Relaxed crystal structures

Rb2CdI4 (P21/m), relaxed in r2SCAN+rVV10:
{"group": "P2_1/m", "cell": {"a": 8.081, "b": 8.188, "c": 9.946, "beta": 108.26}, "sites": [["Rb", "2e", 0.224, 0.75, 0.555], ["Rb", "2e", 0.2547, 0.75, 0.0658], ["Cd", "2e", 0.2214, 0.25, 0.3007], ["I", "2e", 0.4083, 0.25, 0.5887], ["I", "2e", 0.4156, 0.25, 0.1142], ["I", "4f", 0.9856, 0.9891, 0.2389]]}

Cs2CdBr4 (Ama2), relaxed in r2SCAN+rVV10:
{"group": "Ama2", "cell": {"a": 11.604, "b": 11.478, "c": 8.556}, "sites": [["Cs", "4a", 0, 0, 0], ["Cs", "4b", 0.25, 0.2102, 0.4476], ["Cd", "4b", 0.25, 0.2834, 0.9634], ["Br", "8c", 0.0613, 0.2975, 0.1292], ["Br", "4b", 0.25, 0.0827, 0.8137], ["Br", "4b", 0.25, 0.4413, 0.7423]]}

Cs2CdI2Br2 (Ama2), relaxed in r2SCAN+rVV10:
{"group": "Ama2", "cell": {"a": 11.977, "b": 11.808, "c": 8.715}, "sites": [["Cs", "4a", 0, 0, 0], ["Cs", "4b", 0.25, 0.1839, 0.4445], ["Cd", "4b", 0.25, 0.2842, 0.9495], ["I", "8c", 0.0566, 0.3102, 0.1251], ["Br", "4b", 0.25, 0.0834, 0.8211], ["Br", "4b", 0.25, 0.4276, 0.7186]]}

Cs2CdIBr3 (Cc), relaxed in r2SCAN+rVV10:
{"group": "Cc", "cell": {"a": 8.644, "b": 11.577, "c": 11.806, "beta": 90.31}, "sites": [["Cs", "4a", 0, 0.0009, 0], ["Cs", "4a", 0.4458, 0.1975, 0.2344], ["Cd", "4a", 0.9567, 0.2845, 0.2532], ["I", "4a", 0.1144, 0.3194, 0.0503], ["Br", "4a", 0.1345, 0.2928, 0.4326], ["Br", "4a", 0.8174, 0.0827, 0.2497], ["Br", "4a", 0.7295, 0.4352, 0.2559]]}

Cs2CdIBr3 (Cc), relaxed in r2SCAN:
{"group": "Cc", "cell": {"a": 8.746, "b": 12.117, "c": 11.977, "beta": 89.88}, "sites": [["Cs", "4a", 0, -0.0011, 0], ["Cs", "4a", 0.448, 0.1861, 0.2427], ["Cd", "4a", 0.9562, 0.2822, 0.2541], ["I", "4a", 0.1248, 0.3081, 0.0566], ["Br", "4a", 0.1314, 0.288, 0.4309], ["Br", "4a", 0.8242, 0.0868, 0.2499], ["Br", "4a", 0.7309, 0.4262, 0.2548]]}

Cs2CdIBr3 (P21/m), relaxed in r2SCAN+rVV10:
{"group": "P2_1/m", "cell": {"a": 7.68, "b": 7.703, "c": 10.38, "beta": 109.39}, "sites": [["Cs", "2e", 0.191, 0.75, 0.5429], ["Cs", "2e", 0.2829, 0.75, 0.0702], ["Cd", "2e", 0.2095, 0.25, 0.2827], ["I", "2e", 0.3714, 0.25, 0.5668], ["Br", "2e", 0.4255, 0.25, 0.1381], ["Br", "4f", 0.9819, 0.988, 0.2215]]}

Cs4Cd2I3Br5 (P1), relaxed in r2SCAN+rVV10:
{"group": "P1", "cell": {"a": 7.246, "b": 7.326, "c": 11.893, "alpha": 90.11, "beta": 89.86, "gamma": 106.9}, "sites": [["Cs", "1a", 0, 0, 0], ["Cs", "1a", 0.0187, 0.0144, 0.5039], ["Cs", "1a", 0.272, 0.6413, 0.2342], ["Cs", "1a", 0.647, 0.2533, 0.7505], ["Cd", "1a", 0.6761, 0.2431, 0.2528], ["Cd", "1a", 0.2483, 0.6779, 0.7548], ["I", "1a", 0.8123, 0.4401, 0.0539], ["I", "1a", 0.8348, 0.4488, 0.4437], ["I", "1a", 0.4466, 0.8142, 0.5565], ["Br", "1a", 0.4294, 0.8406, 0.9359], ["Br", "1a", 0.7491, 0.913, 0.2542], ["Br", "1a", 0.298, 0.1571, 0.2497], ["Br", "1a", 0.9087, 0.7397, 0.7504], ["Br", "1a", 0.1704, 0.3042, 0.7594]]}

Cs2CdIBr3 (P4/nmm), relaxed in r2SCAN+rVV10:
{"group": "P4/nmm", "origin": 2, "cell": {"a": 5.554, "c": 17.978}, "sites": [["Cs", "2c", 0.25, 0.25, 0.8931], ["Cs", "2c", 0.25, 0.25, 0.6203], ["Cd", "2c", 0.25, 0.25, 0.2437], ["I", "2c", 0.25, 0.25, 0.4075], ["Br", "2c", 0.25, 0.25, 0.0914], ["Br", "4f", 0.75, 0.25, 0.2426]]}

Cs2CdIBr3 (I4mm), relaxed in r2SCAN+rVV10:
{"group": "I4mm", "cell": {"a": 5.554, "c": 18.027}, "sites": [["Cs", "2a", 0, 0, 0.369], ["Cs", "2a", 0, 0, 0.6419], ["Cd", "2a", 0, 0, -0.0023], ["I", "2a", 0, 0, 0.1622], ["Br", "2a", 0, 0, 0.8468], ["Br", "4b", 0, 0.5, 0.002]]}

Cs2CdIBr3 (P21/m), relaxed in r2SCAN:
{"group": "P2_1/m", "cell": {"a": 7.937, "b": 7.88, "c": 10.433, "beta": 108.62}, "sites": [["Cs", "2e", 0.1934, 0.75, 0.5443], ["Cs", "2e", 0.2761, 0.75, 0.0649], ["Cd", "2e", 0.2169, 0.25, 0.2872], ["I", "2e", 0.3731, 0.25, 0.5685], ["Br", "2e", 0.4282, 0.25, 0.1422], ["Br", "4f", 0.997, 0.9927, 0.2263]]}

Cs2CdIBr3 (P4/nmm), relaxed in r2SCAN:
{"group": "P4/nmm", "origin": 2, "cell": {"a": 5.627, "c": 18.186}, "sites": [["Cs", "2c", 0.25, 0.25, 0.8926], ["Cs", "2c", 0.25, 0.25, 0.6209], ["Cd", "2c", 0.25, 0.25, 0.2429], ["I", "2c", 0.25, 0.25, 0.4049], ["Br", "2c", 0.25, 0.25, 0.0926], ["Br", "4f", 0.75, 0.25, 0.2423]]}
